Relaxed structures from a DFT study of Fe in place of Ti paired with a vacancy of O at the head-to-tail 90° domain wall on (101) in tetragonal PbTiO3

They can include metastable forms and reference structures, such as a clean host or a free molecule. Learned potentials proposed many of the starting structures, and made any amorphous part.

The defect with the wall at one place (FeO155Pb52Ti51, charge +1, net moment 5 μB), relaxed in r2SCAN+rVV10:
259
Lattice="5.7218 7.7498 0 -5.7218 7.7498 0 3.3436 -0.0001 37.0891" pbc="T T T"
O -4.182 5.813 0.413
O 1.54 5.813 0.412
O -4.182 9.688 0.412
O 1.54 9.688 0.412
O -1.311 1.939 0.471
O -1.311 5.813 0.471
O -1.311 9.688 0.471
O -1.311 13.563 0.471
O 0.138 3.876 1.839
O 0.138 7.751 1.839
O 5.86 7.751 1.839
O 0.138 11.626 1.839
Ti -0.05 1.938 2.103
Ti -0.05 5.813 2.103
Ti -0.05 9.688 2.103
Ti -0.049 13.563 2.103
Pb 2.714 3.876 2.233
Pb -3.008 7.751 2.234
Pb 2.714 7.75 2.233
Pb 2.714 11.625 2.233
O 1.488 1.939 3.278
O -1.373 5.813 3.292
O 1.488 5.813 3.278
O 4.35 5.813 3.292
O -1.373 9.688 3.292
O 1.488 9.688 3.278
O 4.349 9.688 3.292
O 1.488 13.563 3.277
O 2.806 3.876 4.696
O -2.916 7.751 4.696
O 2.806 7.75 4.695
O 2.805 11.625 4.696
Ti -3.165 5.813 4.964
Ti 2.557 5.813 4.965
Ti -3.165 9.689 4.965
Ti 2.557 9.688 4.965
Pb -0.421 3.876 5.076
Pb -0.421 7.75 5.076
Pb 5.301 7.75 5.075
Pb -0.421 11.625 5.075
O 1.248 1.939 6.143
O -1.606 5.813 6.139
O 1.248 5.813 6.144
O 4.116 5.813 6.139
O -1.606 9.688 6.139
O 1.248 9.687 6.143
O 4.116 9.688 6.139
O 1.247 13.563 6.141
O -0.297 3.876 7.564
O -0.297 7.75 7.564
O 5.427 7.751 7.562
O -0.294 11.625 7.562
Ti -0.554 1.937 7.821
Ti -0.554 5.813 7.822
Ti -0.554 9.689 7.821
Ti -0.552 13.563 7.82
Pb 2.187 3.878 7.936
Pb 2.187 7.748 7.936
Pb -3.533 7.753 7.931
Pb 2.189 11.623 7.931
O 1.018 1.94 8.994
O -1.859 5.813 9.007
O 1.017 5.813 8.997
O 3.869 5.813 9.01
O -1.857 9.691 9.008
O 1.018 9.686 8.994
O 3.865 9.685 9.008
O 1.023 13.563 8.987
O 2.323 3.877 10.422
O 2.323 7.748 10.422
O -3.394 7.753 10.419
O 2.328 11.623 10.419
Ti 2.074 1.94 10.673
Ti 2.07 5.813 10.682
Ti 2.074 9.685 10.673
Ti 2.081 13.563 10.664
Pb -0.91 3.871 10.782
Pb 4.807 7.745 10.784
Pb -0.91 7.754 10.783
Pb -0.914 11.63 10.784
O -2.078 5.813 11.849
O 0.764 13.562 11.845
O 0.764 1.936 11.86
O 0.755 5.813 11.863
O 3.634 5.813 11.865
O -2.081 9.691 11.858
O 0.764 9.69 11.86
O 3.64 9.685 11.858
O -0.759 3.87 13.27
O 4.965 7.747 13.271
O -0.759 7.755 13.27
O -0.757 11.628 13.271
Ti -0.959 5.813 13.52
Ti 4.751 5.813 13.539
Ti -0.977 9.689 13.53
Ti 4.745 9.686 13.53
Pb 1.76 3.874 13.622
Pb -3.963 7.748 13.579
Pb 1.76 7.752 13.622
Pb 1.759 11.628 13.579
O 0.592 13.562 14.647
O 0.577 1.93 14.686
O -2.298 5.813 14.717
O 0.573 5.812 14.675
O -2.298 9.714 14.738
O 0.577 9.695 14.686
O 3.424 9.661 14.738
O 3.437 5.812 14.769
O 1.915 3.871 16.106
O -3.754 7.754 16.061
O 1.915 7.755 16.106
O 1.968 11.622 16.061
Ti 1.943 1.906 16.322
Ti 1.943 9.72 16.321
Ti 2.022 13.563 16.282
Ti 1.962 5.813 16.358
Pb -0.882 3.884 16.472
Pb -0.882 7.743 16.473
Pb 4.773 7.762 16.453
Pb -0.949 11.616 16.453
O 0.537 13.563 17.449
O 0.485 1.89 17.538
O -2.342 5.813 17.502
O 0.477 5.813 17.521
O -2.37 9.707 17.521
O 0.485 9.736 17.538
O 3.352 9.668 17.521
O 3.319 5.813 17.577
O -0.858 3.881 18.915
O -0.858 7.745 18.915
Fe 5.217 5.813 19.012
O 4.734 7.716 19.011
O -0.988 11.66 19.011
Pb 2.196 3.721 19.186
Ti -0.615 5.813 19.204
Pb 2.196 7.906 19.186
Ti 5.016 9.647 19.183
Ti -0.706 9.729 19.183
Pb -3.416 7.694 19.307
Pb 2.305 11.683 19.307
O 0.77 5.813 20.343
O -2.257 9.632 20.329
O 3.464 9.744 20.329
O 0.632 1.944 20.36
O -2.178 5.813 20.37
O 0.632 9.682 20.36
O 0.665 13.563 20.447
O 2.26 3.936 21.627
O 2.259 7.69 21.627
O -3.554 7.765 21.786
O 2.168 11.611 21.786
Ti 2.339 1.964 22.008
Ti 2.339 9.662 22.008
Ti 2.341 13.563 22.031
Ti 2.152 5.813 22.096
Pb 5.31 7.683 22.117
Pb -0.412 11.693 22.117
Pb -0.545 3.794 22.177
Pb -0.545 7.832 22.176
O 3.693 5.813 23.032
O 0.824 2.014 23.186
O -2.044 5.813 23.208
O 0.823 9.613 23.186
O -2.033 9.684 23.167
O 3.688 9.692 23.167
O 0.82 13.563 23.225
O 0.805 5.813 23.267
O -0.549 3.88 24.614
O -0.549 7.746 24.614
O 5.223 7.755 24.598
O -0.499 11.621 24.598
Ti -0.33 5.813 24.945
Ti 5.458 5.813 24.899
Ti -0.275 9.694 24.887
Ti 5.447 9.683 24.887
Pb 2.701 3.868 25.031
Pb -3.048 7.761 25.03
Pb 2.702 7.758 25.031
Pb 2.674 11.615 25.03
O 3.875 5.813 26.021
O -1.836 9.698 26.046
O 3.886 9.678 26.046
O 1.036 1.945 26.059
O -1.86 5.813 26.075
O 1.005 5.813 26.091
O 1.036 9.681 26.059
O 1.028 13.563 26.087
O 2.597 3.878 27.471
O 2.597 7.748 27.471
O -3.124 7.754 27.489
O 2.598 11.622 27.489
Ti 2.847 1.937 27.768
Ti 2.838 5.813 27.761
Ti 2.847 9.689 27.768
Ti 2.835 13.563 27.787
Pb 0.099 3.874 27.905
Pb 0.098 7.752 27.905
Pb 5.814 7.753 27.908
Pb 0.092 11.622 27.908
O 1.295 1.944 28.932
O -1.561 5.813 28.942
O 1.297 5.813 28.936
O 4.164 5.813 28.916
O -1.557 9.693 28.931
O 1.295 9.682 28.932
O 4.165 9.683 28.931
O 1.289 13.563 28.939
O 0.003 3.876 30.363
O 0.003 7.751 30.363
O 5.727 7.751 30.36
O 0.005 11.625 30.36
Ti 0.255 5.813 30.645
Ti 5.977 5.813 30.649
Ti 0.257 9.687 30.645
Ti 5.978 9.689 30.645
Pb 3.231 3.875 30.77
Pb -2.488 7.751 30.773
Pb 3.23 7.751 30.77
Pb 3.234 11.625 30.773
O 1.573 1.939 31.81
O -1.303 5.813 31.806
O 1.572 5.813 31.811
O 4.416 5.813 31.801
O -1.303 9.689 31.803
O 1.573 9.687 31.81
O 4.419 9.687 31.803
O 1.572 13.563 31.814
O 3.127 3.876 33.231
O -2.594 7.751 33.233
O 3.126 7.75 33.231
O 3.127 11.625 33.233
Ti 3.366 1.939 33.512
Ti 3.364 5.813 33.512
Ti 3.366 9.688 33.512
Ti 3.366 13.563 33.513
Pb 0.626 3.876 33.629
Pb 0.626 7.75 33.629
Pb 6.349 7.751 33.63
Pb 0.627 11.625 33.63
O 1.812 1.939 34.671
O -1.034 5.813 34.685
O 1.811 5.813 34.671
O 4.688 5.813 34.682
O -1.034 9.689 34.683
O 1.812 9.687 34.671
O 4.688 9.687 34.683
O 1.812 13.563 34.672
O 0.495 3.876 36.083
O 0.495 7.751 36.083
O 6.217 7.751 36.083
O 0.496 11.626 36.083
Ti 0.669 5.813 36.372
Ti 6.392 5.813 36.372
Ti 0.67 9.688 36.372
Ti 6.392 9.688 36.372
Pb 3.643 3.876 36.461
Pb -2.078 7.751 36.461
Pb 3.643 7.75 36.461
Pb 3.643 11.625 36.461

The defect with the wall at one place (FeO155Pb52Ti51, charge +1, net moment 5 μB), relaxed in r2SCAN+rVV10:
259
Lattice="5.7218 7.7498 0 -5.7218 7.7498 0 3.1135 -0.0001 37.0891" pbc="T T T"
O 1.325 1.939 0.41
O 1.325 5.813 0.41
O 1.325 9.688 0.41
O 1.325 13.563 0.41
O -1.526 5.813 0.469
O 4.196 5.813 0.469
O -1.526 9.688 0.469
O 4.196 9.688 0.469
O -0.077 3.876 1.836
O -0.077 7.751 1.836
O 5.645 7.751 1.837
O -0.076 11.625 1.837
Ti -0.267 1.938 2.099
Ti -0.267 5.813 2.099
Ti -0.267 9.688 2.099
Ti -0.266 13.563 2.099
Pb 2.496 3.876 2.228
Pb -3.226 7.751 2.229
Pb 2.496 7.751 2.228
Pb 2.496 11.626 2.229
O 1.272 1.939 3.275
O -1.588 5.813 3.29
O 1.272 5.813 3.275
O 4.134 5.813 3.289
O -1.588 9.688 3.289
O 1.272 9.688 3.275
O 4.134 9.688 3.289
O 1.272 13.563 3.275
O 2.59 3.876 4.693
O -3.132 7.751 4.694
O 2.59 7.751 4.693
O 2.589 11.626 4.694
Ti -3.383 5.813 4.961
Ti 2.339 5.813 4.96
Ti -3.383 9.689 4.96
Ti 2.339 9.688 4.96
Pb -0.639 3.876 5.071
Pb -0.639 7.75 5.071
Pb 5.083 7.751 5.069
Pb -0.638 11.625 5.069
O 1.031 1.939 6.141
O -1.823 5.813 6.138
O 1.032 5.813 6.141
O 3.899 5.813 6.136
O -1.823 9.688 6.137
O 1.031 9.687 6.141
O 3.899 9.688 6.137
O 1.03 13.563 6.14
O -0.513 3.876 7.562
O -0.513 7.75 7.562
O 5.211 7.751 7.56
O -0.511 11.625 7.56
Ti -0.772 1.938 7.816
Ti -0.773 5.813 7.818
Ti -0.772 9.688 7.816
Ti -0.77 13.563 7.814
Pb 1.969 3.878 7.93
Pb 1.969 7.748 7.93
Pb -3.751 7.753 7.928
Pb 1.971 11.623 7.928
O 0.801 1.94 8.992
O -2.074 5.813 9.007
O 0.8 5.813 8.994
O 3.652 5.813 9.006
O -2.073 9.691 9.006
O 0.8 9.687 8.992
O 3.648 9.686 9.005
O 0.804 13.563 8.986
O 2.106 3.877 10.419
O 2.106 7.749 10.419
O -3.614 7.753 10.418
O 2.108 11.623 10.418
Ti 1.85 1.941 10.669
Ti 1.849 5.813 10.676
Ti 1.85 9.685 10.669
Ti 1.856 13.563 10.662
Pb -1.132 3.875 10.782
Pb 4.587 7.747 10.777
Pb -1.132 7.751 10.782
Pb -1.135 11.629 10.777
O 0.543 13.563 11.844
O 0.543 1.939 11.857
O -2.301 5.813 11.853
O 0.538 5.813 11.859
O 3.417 5.813 11.859
O -2.302 9.69 11.855
O 0.543 9.687 11.857
O 3.42 9.686 11.854
O -0.988 3.873 13.276
O 4.743 7.749 13.272
O -0.988 7.753 13.276
O -0.978 11.627 13.272
Ti -1.215 5.813 13.526
Ti 4.511 5.813 13.527
Ti -1.224 9.69 13.521
Ti 4.498 9.686 13.521
Pb 1.51 3.879 13.627
Pb 1.51 7.747 13.627
Pb -4.205 7.752 13.587
Pb 1.517 11.624 13.587
O 0.346 1.936 14.697
O -2.538 5.813 14.719
O 0.344 5.813 14.69
O 3.208 5.813 14.748
O -2.53 9.715 14.725
O 0.346 9.69 14.697
O 3.192 9.661 14.725
O 0.369 13.563 14.655
O 1.674 3.872 16.111
O -4.009 7.756 16.072
O 1.674 7.755 16.112
O 1.713 11.62 16.072
Ti 1.529 1.905 16.343
Ti 1.528 9.721 16.343
Ti 1.619 13.563 16.296
Ti 1.546 5.813 16.38
Pb 4.25 7.756 16.437
Pb -1.471 11.619 16.436
Pb -1.387 3.871 16.472
Pb -1.387 7.755 16.472
O -2.669 5.813 17.501
O -2.694 9.699 17.52
O 3.028 9.677 17.52
O 0.218 13.563 17.484
O 0.159 1.902 17.566
O 0.148 5.813 17.551
O 3.003 5.813 17.562
O 0.159 9.724 17.566
O -1.256 3.886 18.923
O -1.256 7.741 18.923
O 4.34 3.902 19.026
Fe 4.801 5.813 18.986
O 4.34 7.724 19.026
Pb 1.745 3.716 19.209
Ti -1.043 5.813 19.202
Pb 1.745 7.91 19.208
Ti 4.585 9.635 19.183
Ti -1.136 9.741 19.184
Pb -3.84 7.692 19.317
Pb 1.881 11.683 19.317
O 3.049 1.879 20.337
O 0.354 5.813 20.348
O 3.048 9.747 20.337
O 0.216 9.674 20.365
O 5.937 9.703 20.365
O 3.123 13.563 20.375
O 5.949 5.813 20.451
O 1.826 3.931 21.634
O 1.826 7.695 21.634
O 7.458 7.763 21.786
O 1.736 11.613 21.786
Ti 1.906 1.961 22.013
Ti 1.905 9.664 22.013
Ti 1.912 13.563 22.036
Ti 1.716 5.813 22.095
Pb 4.88 7.675 22.106
Pb -0.842 11.701 22.105
Pb -0.973 7.838 22.173
Pb 4.748 11.537 22.173
O 3.263 5.813 23.022
O 3.255 1.93 23.173
O 6.111 5.813 23.227
O 0.392 9.615 23.19
O 3.254 9.696 23.173
O 6.113 9.761 23.189
O 3.245 13.563 23.213
O 0.374 5.813 23.271
O 4.785 3.872 24.599
O -0.984 7.747 24.616
O 4.785 7.754 24.599
O 4.737 11.629 24.616
Ti -0.767 5.813 24.945
Ti 5.021 5.813 24.898
Ti -0.713 9.695 24.887
Ti 5.009 9.68 24.887
Pb 2.265 3.867 25.029
Pb -3.483 7.761 25.03
Pb 2.265 7.758 25.029
Pb 2.239 11.614 25.03
O 3.447 1.948 26.047
O 3.435 5.813 26.02
O 3.447 9.677 26.047
O 0.566 5.813 26.093
O 6.31 5.813 26.089
O 0.597 9.682 26.061
O 6.319 9.693 26.061
O 3.424 13.563 26.076
O 2.156 3.877 27.47
O 2.156 7.748 27.47
O 7.879 7.754 27.49
O 2.157 11.621 27.49
Ti 2.405 1.937 27.767
Ti 2.397 5.813 27.758
Ti 2.405 9.689 27.767
Ti 2.395 13.563 27.786
Pb -0.342 3.873 27.901
Pb -0.342 7.752 27.901
Pb 5.373 7.753 27.904
Pb -0.349 11.622 27.904
O 3.723 1.943 28.931
O 0.855 5.813 28.935
O 3.722 5.813 28.914
O 6.569 5.813 28.939
O 0.853 9.682 28.931
O 3.723 9.682 28.931
O 6.575 9.694 28.931
O 3.719 13.563 28.942
O 5.283 3.875 30.359
O -0.441 7.75 30.363
O 5.283 7.75 30.359
O 5.281 11.625 30.363
Ti -0.188 5.813 30.642
Ti 5.534 5.813 30.647
Ti -0.187 9.687 30.642
Ti 5.535 9.688 30.642
Pb 2.788 3.875 30.766
Pb -2.931 7.751 30.769
Pb 2.788 7.751 30.766
Pb 2.791 11.625 30.769
O 3.975 1.939 31.802
O 1.127 5.813 31.81
O 3.972 5.813 31.799
O 6.85 5.813 31.813
O 1.129 9.687 31.809
O 3.974 9.686 31.802
O 6.851 9.689 31.809
O 3.974 13.563 31.805
O 2.681 3.876 33.229
O 2.681 7.75 33.229
O 8.404 7.751 33.232
O 2.682 11.625 33.232
Ti 2.921 1.939 33.508
Ti 2.92 5.813 33.508
Ti 2.921 9.687 33.508
Ti 2.922 13.563 33.509
Pb 0.183 3.876 33.624
Pb 0.183 7.75 33.624
Pb 5.905 7.751 33.626
Pb 0.183 11.625 33.626
O 4.243 1.939 34.682
O 1.366 5.813 34.669
O 4.242 5.813 34.68
O 7.088 5.813 34.67
O 1.366 9.687 34.669
O 4.243 9.687 34.682
O 7.088 9.689 34.669
O 4.243 13.563 34.683
O 5.772 3.876 36.081
O 0.05 7.75 36.081
O 5.772 7.751 36.081
O 5.771 11.626 36.081
Ti 0.225 5.813 36.368
Ti 5.948 5.813 36.368
Ti 0.225 9.688 36.368
Ti 5.947 9.688 36.368
Pb 3.2 3.876 36.456
Pb -2.522 7.751 36.456
Pb 3.2 7.75 36.456
Pb 3.2 11.625 36.456

The defect with the wall at one place (FeO155Pb52Ti51, charge +1, net moment 5 μB), relaxed in r2SCAN+rVV10:
259
Lattice="5.7218 7.7498 0 -5.7218 7.7498 0 2.8701 -0.0001 37.0891" pbc="T T T"
O 1.332 1.938 0.406
O 1.331 5.813 0.405
O 1.332 9.688 0.406
O 1.332 13.563 0.406
O -1.52 5.813 0.465
O 4.202 5.813 0.465
O -1.519 9.688 0.465
O 4.202 9.688 0.465
O -0.071 3.876 1.832
O -0.071 7.75 1.832
O 5.651 7.751 1.832
O -0.071 11.625 1.832
Ti -0.259 1.938 2.095
Ti -0.259 5.813 2.095
Ti -0.259 9.688 2.095
Ti -0.259 13.563 2.095
Pb 2.506 3.876 2.226
Pb -3.216 7.75 2.227
Pb 2.506 7.751 2.226
Pb 2.506 11.626 2.227
O 1.278 1.938 3.271
O -1.582 5.813 3.285
O 1.278 5.813 3.271
O 4.14 5.813 3.285
O -1.582 9.688 3.284
O 1.278 9.688 3.271
O 4.139 9.688 3.284
O 1.278 13.563 3.271
O 2.593 3.876 4.689
O -3.129 7.751 4.69
O 2.593 7.75 4.689
O 2.592 11.625 4.69
Ti -3.38 5.813 4.959
Ti 2.342 5.813 4.958
Ti -3.38 9.688 4.958
Ti 2.341 9.688 4.958
Pb -0.636 3.876 5.069
Pb -0.636 7.75 5.069
Pb 5.087 7.751 5.068
Pb -0.635 11.625 5.068
O 1.033 1.939 6.137
O -1.822 5.813 6.134
O 1.033 5.813 6.137
O 3.901 5.813 6.132
O -1.821 9.688 6.133
O 1.033 9.687 6.137
O 3.901 9.688 6.133
O 1.032 13.563 6.137
O -0.516 3.876 7.559
O -0.516 7.75 7.559
O 5.207 7.751 7.558
O -0.514 11.625 7.558
Ti -0.778 1.938 7.815
Ti -0.778 5.813 7.817
Ti -0.778 9.688 7.815
Ti -0.775 13.563 7.813
Pb 1.965 3.878 7.93
Pb 1.964 7.749 7.93
Pb -3.756 7.753 7.929
Pb 1.966 11.624 7.929
O 0.794 1.939 8.99
O -2.08 5.813 9.006
O 0.793 5.813 8.991
O 3.646 5.813 9.002
O -2.08 9.69 9.002
O 0.794 9.687 8.99
O 3.642 9.687 9.002
O 0.797 13.563 8.986
O 2.095 3.877 10.418
O 2.095 7.749 10.418
O -3.627 7.752 10.419
O 2.095 11.624 10.419
Ti 1.833 1.941 10.67
Ti 1.834 5.813 10.676
Ti 1.833 9.686 10.67
Ti 1.838 13.563 10.666
Pb -1.148 3.878 10.786
Pb -1.148 7.749 10.785
Pb 4.572 7.748 10.778
Pb -1.15 11.628 10.778
O 0.527 13.563 11.847
O 0.528 1.941 11.857
O -2.319 5.813 11.856
O 0.525 5.813 11.859
O 3.404 5.813 11.854
O -2.318 9.689 11.852
O 0.528 9.685 11.857
O 3.403 9.687 11.852
O -1.014 3.875 13.28
O 4.719 7.75 13.273
O -1.014 7.751 13.28
O -1.002 11.626 13.273
Ti -1.256 5.813 13.537
Ti 4.477 5.813 13.527
Ti -1.259 9.691 13.522
Ti 4.462 9.686 13.522
Pb 1.472 3.883 13.634
Pb 1.472 7.744 13.634
Pb -4.24 7.754 13.601
Pb 1.482 11.623 13.601
O 0.312 1.934 14.704
O -2.576 5.813 14.726
O 0.312 5.813 14.699
O 3.172 5.813 14.734
O -2.563 9.712 14.72
O 0.312 9.692 14.704
O 3.159 9.663 14.72
O 0.335 13.563 14.67
O 1.631 3.868 16.123
O -4.061 7.752 16.088
O 1.63 7.758 16.123
O 1.661 11.625 16.088
Ti 1.528 13.563 16.316
Ti 1.437 1.908 16.359
Ti 1.454 5.814 16.397
Pb 4.136 7.763 16.437
Ti 1.436 9.719 16.36
Pb -1.586 11.615 16.436
Pb -1.497 3.863 16.481
Pb -1.497 7.765 16.481
O -2.731 5.814 17.527
O -2.745 9.68 17.533
O 2.977 9.695 17.533
O 0.149 13.562 17.511
O 0.099 1.911 17.574
O 0.087 5.812 17.566
O 2.953 5.813 17.557
O 0.099 9.716 17.575
O -1.34 3.889 18.929
O -1.338 7.737 18.929
O 4.249 3.894 19.021
Fe 4.631 5.814 18.952
O 4.252 7.733 19.019
Pb 1.402 3.744 19.231
Ti -1.278 5.814 19.202
Pb 1.401 7.884 19.232
Ti 4.356 9.614 19.191
Ti -1.367 9.764 19.191
Pb -4.105 7.716 19.336
Pb 1.62 11.663 19.335
O 0.19 5.812 20.344
O 2.897 1.874 20.363
O 5.803 5.813 20.424
O 0.066 9.669 20.352
O 5.788 9.708 20.352
O 2.896 9.75 20.363
O 2.958 13.564 20.383
O 1.605 3.92 21.652
O 1.602 7.707 21.652
O 7.254 7.762 21.781
O 1.534 11.614 21.78
Ti 1.678 1.968 22.016
Ti 1.678 9.659 22.016
Ti 1.687 13.564 22.036
Ti 1.486 5.813 22.086
Pb 4.647 7.681 22.117
Pb -1.073 11.696 22.115
Pb -1.211 7.845 22.169
Pb 4.511 11.532 22.169
O 3.049 5.813 23
O 3.031 1.933 23.181
O 5.893 5.813 23.221
O 0.167 9.63 23.189
O 3.031 9.692 23.181
O 5.889 9.746 23.189
O 3.027 13.563 23.213
O 0.155 5.812 23.27
O 4.559 3.876 24.592
O -1.204 7.75 24.615
O 4.56 7.75 24.592
O 4.516 11.626 24.615
Ti -0.99 5.813 24.939
Ti 4.798 5.813 24.899
Ti -0.939 9.695 24.887
Ti 4.783 9.681 24.888
Pb 2.039 3.869 25.027
Pb -3.705 7.763 25.029
Pb 2.039 7.757 25.027
Pb 2.017 11.613 25.029
O 3.225 1.952 26.048
O 3.212 5.813 26.017
O 3.225 9.674 26.048
O 0.342 5.813 26.09
O 6.088 5.813 26.086
O 0.374 9.684 26.058
O 6.096 9.692 26.058
O 3.202 13.563 26.074
O 1.93 3.878 27.468
O 1.93 7.748 27.468
O 7.656 7.754 27.487
O 1.934 11.621 27.487
Ti 2.178 1.937 27.767
Ti 2.17 5.813 27.757
Ti 2.179 9.688 27.767
Ti 2.169 13.563 27.783
Pb -0.569 3.875 27.899
Pb -0.569 7.751 27.899
Pb 5.147 7.754 27.904
Pb -0.575 11.622 27.904
O 3.496 1.944 28.93
O 0.629 5.813 28.933
O 3.496 5.813 28.912
O 6.343 5.813 28.936
O 0.626 9.682 28.929
O 3.496 9.681 28.93
O 6.348 9.694 28.929
O 3.494 13.563 28.94
O 5.054 3.875 30.355
O -0.669 7.75 30.359
O 5.054 7.75 30.355
O 5.052 11.625 30.359
Ti -0.42 5.813 30.64
Ti 5.302 5.813 30.644
Ti -0.419 9.687 30.639
Ti 5.303 9.689 30.639
Pb 2.556 3.875 30.764
Pb -3.163 7.751 30.767
Pb 2.555 7.75 30.764
Pb 2.559 11.625 30.767
O 3.743 1.939 31.799
O 0.896 5.813 31.807
O 3.741 5.813 31.796
O 6.618 5.813 31.81
O 0.898 9.687 31.806
O 3.743 9.686 31.799
O 6.62 9.688 31.805
O 3.743 13.563 31.802
O 2.447 3.876 33.225
O 2.447 7.75 33.225
O 8.17 7.751 33.227
O 2.448 11.625 33.227
Ti 2.686 1.938 33.505
Ti 2.684 5.813 33.505
Ti 2.686 9.687 33.505
Ti 2.686 13.563 33.506
Pb -0.053 3.876 33.622
Pb -0.053 7.75 33.622
Pb 5.669 7.751 33.623
Pb -0.052 11.625 33.623
O 4.008 1.939 34.678
O 1.131 5.813 34.665
O 4.007 5.813 34.676
O 6.853 5.813 34.666
O 1.131 9.687 34.665
O 4.008 9.687 34.678
O 6.853 9.688 34.665
O 4.008 13.563 34.679
O 5.536 3.875 36.077
O -0.187 7.75 36.077
O 5.535 7.75 36.077
O 5.535 11.625 36.077
Ti -0.011 5.813 36.365
Ti 5.711 5.813 36.365
Ti -0.011 9.688 36.365
Ti 5.711 9.688 36.365
Pb 2.965 3.876 36.453
Pb 2.965 7.75 36.453
Pb -2.757 7.751 36.454
Pb 2.964 11.625 36.454
